Relaxed structures: P63/mmc Pr(0001) on Fd-3m MgAl2O4(111)

9 cells of Pr(0001) on 4 of MgAl2O4(111), with [1-210] along [10-1]; the film is strained by +2.0% and +2.0% in the plane and −2.2% along its normal. The learned potential PET-MAD placed the film on the substrate, for up to three pairs of terminations. DFT then relaxed up to 6 Å on each side of the interface, with the rest of the substrate held and the rest of the film rigid, and the same atoms of each slab alone.

The interface (Al64Mg32O128Pr36), relaxed in r2SCAN+rVV10:
260
Lattice="-11.401 0 0 5.7005 -9.8735 0 0 0 43.2" pbc="T T F"
Al -0.012 -6.591 7.281
Al -2.863 -1.655 7.281
Mg -2.949 -8.285 7.66
Mg 2.952 -8.167 7.734
Mg -5.799 -3.348 7.66
Mg 0.102 -3.23 7.734
O 1.294 -7.36 8.069
O -1.327 -7.348 8.082
O -0.029 -5.072 8.063
O -4.177 -2.411 8.082
O -1.556 -2.423 8.069
O -2.879 -0.136 8.063
O 0.012 -9.866 8.397
O -4.331 -7.351 8.361
O -7.015 -7.343 8.406
O -5.681 -5.011 8.364
O -2.838 -4.929 8.397
O 2.835 -4.948 8.39
O -9.865 -2.406 8.406
O -7.181 -2.414 8.361
O -8.531 -0.074 8.364
O -0.016 -0.011 8.39
Al -4.318 -5.785 9.231
Al -7.168 -0.848 9.231
Al -5.659 -8.197 9.261
Al -7.076 -5.74 9.261
Al -8.509 -3.261 9.261
Al -9.927 -0.804 9.261
Al -0.02 -8.324 9.37
Al -1.519 -5.727 9.368
Al 1.537 -5.695 9.394
Al -2.87 -3.387 9.37
Al -4.369 -0.79 9.368
Al -1.313 -0.758 9.394
O 0.002 -6.58 10.156
O -2.849 -1.643 10.156
O -5.673 -6.567 10.339
O -8.523 -1.63 10.339
O 1.319 -9.112 10.44
O -1.532 -4.175 10.44
O -4.466 -9.161 10.488
O 4.393 -9.172 10.495
O -1.238 -9.094 10.503
O -2.797 -6.398 10.501
O 2.805 -6.421 10.496
O -7.317 -4.224 10.488
O -4.088 -4.157 10.503
O 1.542 -4.235 10.495
O -5.647 -1.461 10.501
O -0.045 -1.484 10.496
Mg -2.892 -8.253 11.069
Mg 2.892 -8.205 11.119
Mg -5.743 -3.316 11.069
Mg 0.042 -3.268 11.119
Al -5.692 -9.868 11.671
Al -8.542 -4.932 11.671
Al -2.869 -4.947 11.691
Al -5.72 -0.011 11.691
Mg -5.702 -6.584 12.232
Mg 0.002 -6.582 12.184
Mg -8.552 -1.647 12.232
Mg -2.849 -1.645 12.184
O -5.7 -8.405 12.913
O 0 -8.405 12.913
O -7.279 -5.671 12.913
O -4.122 -5.671 12.913
O -1.578 -5.671 12.913
O 1.578 -5.671 12.913
O -8.551 -3.468 12.913
O -2.85 -3.468 12.913
O -10.129 -0.734 12.913
O -6.972 -0.734 12.913
O -4.429 -0.734 12.913
O -1.272 -0.734 12.913
O -2.85 -8.228 13.038
O 2.85 -8.228 13.038
O -5.701 -3.291 13.038
O 0 -3.291 13.038
Al -4.275 -9.051 14.014
Al -1.425 -9.051 14.014
Al 1.425 -9.051 14.014
Al 4.275 -9.051 14.014
Al -2.85 -6.582 14.014
Al 2.85 -6.582 14.014
Al -7.126 -4.114 14.014
Al -4.275 -4.114 14.014
Al -1.425 -4.114 14.014
Al 1.425 -4.114 14.014
Al -5.7 -1.646 14.014
Al 0 -1.646 14.014
O -2.85 -4.937 14.99
O 2.85 -4.937 14.99
O -5.7 0 14.99
O 0 0 14.99
O -2.85 -9.697 15.115
O 2.85 -9.697 15.115
O -4.122 -7.494 15.115
O -1.578 -7.494 15.115
O 1.578 -7.494 15.115
O 4.122 -7.494 15.115
O -5.7 -4.76 15.115
O 0 -4.76 15.115
O -6.972 -2.557 15.115
O -4.429 -2.557 15.115
O -1.272 -2.557 15.115
O 1.272 -2.557 15.115
Mg -5.7 -6.582 15.76
Mg 0 -6.582 15.76
Mg -8.551 -1.646 15.76
Mg -2.85 -1.646 15.76
Al -2.85 -8.228 16.341
Al 2.85 -8.228 16.341
Al -5.701 -3.291 16.341
Al 0 -3.291 16.341
Mg -2.85 -4.937 16.923
Mg 2.85 -4.937 16.923
Mg -5.7 0 16.923
Mg 0 0 16.923
O -4.122 -8.962 17.568
O -1.578 -8.962 17.568
O 1.578 -8.962 17.568
O 4.122 -8.962 17.568
O -2.85 -6.759 17.568
O 2.85 -6.759 17.568
O -6.972 -4.026 17.568
O -4.429 -4.026 17.568
O -1.272 -4.026 17.568
O 1.272 -4.026 17.568
O -5.7 -1.823 17.568
O 0 -1.823 17.568
O -5.7 -6.582 17.693
O 0 -6.582 17.693
O -8.551 -1.646 17.693
O -2.85 -1.646 17.693
Al -4.275 -7.405 18.669
Al -1.425 -7.405 18.669
Al 1.425 -7.405 18.669
Al 4.275 -7.405 18.669
Al -5.7 -4.937 18.669
Al 0 -4.937 18.669
Al -7.126 -2.468 18.669
Al -4.275 -2.468 18.669
Al -1.425 -2.468 18.669
Al 1.425 -2.468 18.669
Al -8.551 0 18.669
Al -2.85 0 18.669
O -2.85 -8.228 19.645
O 2.85 -8.228 19.645
O -5.701 -3.291 19.645
O 0 -3.291 19.645
O -5.701 -8.051 19.77
O 0 -8.051 19.77
O -6.972 -5.848 19.77
O -4.429 -5.848 19.77
O -1.272 -5.848 19.77
O 1.272 -5.848 19.77
O -8.551 -3.114 19.77
O -2.85 -3.114 19.77
O -9.823 -0.911 19.77
O -7.279 -0.911 19.77
O -4.122 -0.911 19.77
O -1.578 -0.911 19.77
Mg -8.551 -4.925 20.427
Mg -2.852 -4.939 20.374
Mg -11.391 -0.005 20.444
Mg -5.71 -0.006 20.391
Al -5.701 -6.585 20.995
Al -0.004 -6.567 20.978
Al -8.561 -1.652 20.972
Al -2.833 -1.65 20.971
Mg 2.861 -8.212 21.447
Mg -2.874 -8.232 21.585
Mg -5.699 -3.306 21.571
Mg -0.001 -3.295 21.587
O -4.472 -7.32 22.24
O -1.254 -7.32 22.212
O -5.739 -5.141 22.227
O 0.025 -5.145 22.236
O -9.817 -2.379 22.203
O -7.287 -2.396 22.193
O -4.104 -2.355 22.198
O -1.585 -2.338 22.229
O -8.553 -0.195 22.21
O 0.041 -9.859 22.345
O -2.847 -4.945 22.315
O 5.681 -9.847 22.414
O -7.071 -7.372 22.393
O 1.363 -7.374 22.369
O 2.836 -4.97 22.4
O -2.843 -0.059 22.36
Al -0.039 -8.227 23.303
Al -4.3 -5.772 23.305
Al -1.426 -5.763 23.302
Al -8.571 -3.299 23.317
Al -2.843 -3.269 23.287
Al -7.164 -0.866 23.269
Al -4.278 -0.862 23.303
Al -5.656 -8.249 23.447
Al -7.145 -5.701 23.41
Al 1.435 -5.702 23.444
Al -9.961 -0.835 23.356
Al -1.367 -0.838 23.43
Mg 2.858 -8.246 23.916
O -1.286 -9.159 24.335
O -0.018 -6.596 24.348
O -4.122 -4.187 24.338
O -8.545 -1.691 24.34
O -2.859 -1.632 24.348
O -5.712 -1.502 24.329
O -4.297 -9.101 24.386
O -5.721 -6.557 24.371
O -2.862 -6.401 24.404
O -1.596 -4.195 24.366
O -7.237 -4.123 24.408
O 1.517 -4.131 24.429
O 0.045 -1.527 24.4
O 1.278 -9.18 24.558
O 4.399 -9.154 24.617
O 2.83 -6.465 24.581
Mg -5.633 -3.289 25.074
Mg -0.078 -3.294 25.104
Mg -2.751 -8.2 25.173
Al -2.883 -4.89 25.544
Al -5.849 -0.101 25.534
Pr -8.526 -3.268 26.406
Pr -10.825 -0.184 26.417
Pr -6.845 -6.603 26.508
Pr 0.765 -6.7 26.588
Pr -2.92 -0.478 26.553
Pr -3.439 -6.754 28.134
Pr -1.292 -3.703 28.109
Pr -1.447 -9.78 28.24
Pr -4.99 -3.291 28.193
Pr 2.576 -5.564 29.742
Pr 4.586 -8.94 29.754
Pr 0.975 -8.944 30.227
Pr 0.85 -2.317 30.153
Pr -1.131 -5.909 30.527
Pr -3.318 -8.996 30.646
Pr -5.182 -5.682 30.611
Pr -7.006 -2.406 30.595
Pr -3.011 -2.277 30.58
Pr -6.97 -6.788 33.379
Pr -3.17 -6.788 33.379
Pr 0.631 -6.788 33.379
Pr -8.87 -3.497 33.379
Pr -5.07 -3.497 33.379
Pr -1.269 -3.497 33.379
Pr -10.77 -0.206 33.379
Pr -6.97 -0.206 33.379
Pr -3.17 -0.206 33.379
Pr -5.093 -7.88 36.116
Pr -1.292 -7.88 36.116
Pr 2.508 -7.88 36.116
Pr -6.993 -4.588 36.116
Pr -3.192 -4.588 36.116
Pr 0.608 -4.588 36.116
Pr -8.893 -1.297 36.116
Pr -5.093 -1.297 36.116
Pr -1.292 -1.297 36.116

The strained slab of P63/mmc Pr(0001) alone (Pr36), relaxed in r2SCAN+rVV10:
36
Lattice="-11.401 0 0 5.7005 -9.8735 0 0 0 21.6" pbc="T T F"
Pr -6.752 -6.801 6.446
Pr -2.951 -6.801 6.446
Pr 0.849 -6.801 6.446
Pr -8.652 -3.51 6.446
Pr -4.851 -3.51 6.446
Pr -1.051 -3.51 6.446
Pr -10.552 -0.219 6.446
Pr -6.752 -0.219 6.446
Pr -2.951 -0.219 6.446
Pr -2.991 -8.972 9.283
Pr 0.81 -8.972 9.283
Pr 4.61 -8.972 9.283
Pr -4.891 -5.681 9.283
Pr -1.09 -5.681 9.283
Pr 2.71 -5.681 9.283
Pr -6.791 -2.39 9.283
Pr -2.991 -2.39 9.283
Pr 0.81 -2.39 9.283
Pr -6.752 -6.791 12.344
Pr -2.952 -6.791 12.344
Pr 0.848 -6.791 12.344
Pr -8.652 -3.5 12.344
Pr -4.852 -3.5 12.344
Pr -1.052 -3.5 12.344
Pr -10.553 -0.209 12.344
Pr -6.752 -0.209 12.344
Pr -2.952 -0.209 12.344
Pr -4.875 -7.882 15.08
Pr -1.075 -7.882 15.08
Pr 2.726 -7.882 15.08
Pr -6.775 -4.591 15.08
Pr -2.975 -4.591 15.08
Pr 0.826 -4.591 15.08
Pr -8.675 -1.3 15.08
Pr -4.875 -1.3 15.08
Pr -1.075 -1.3 15.08
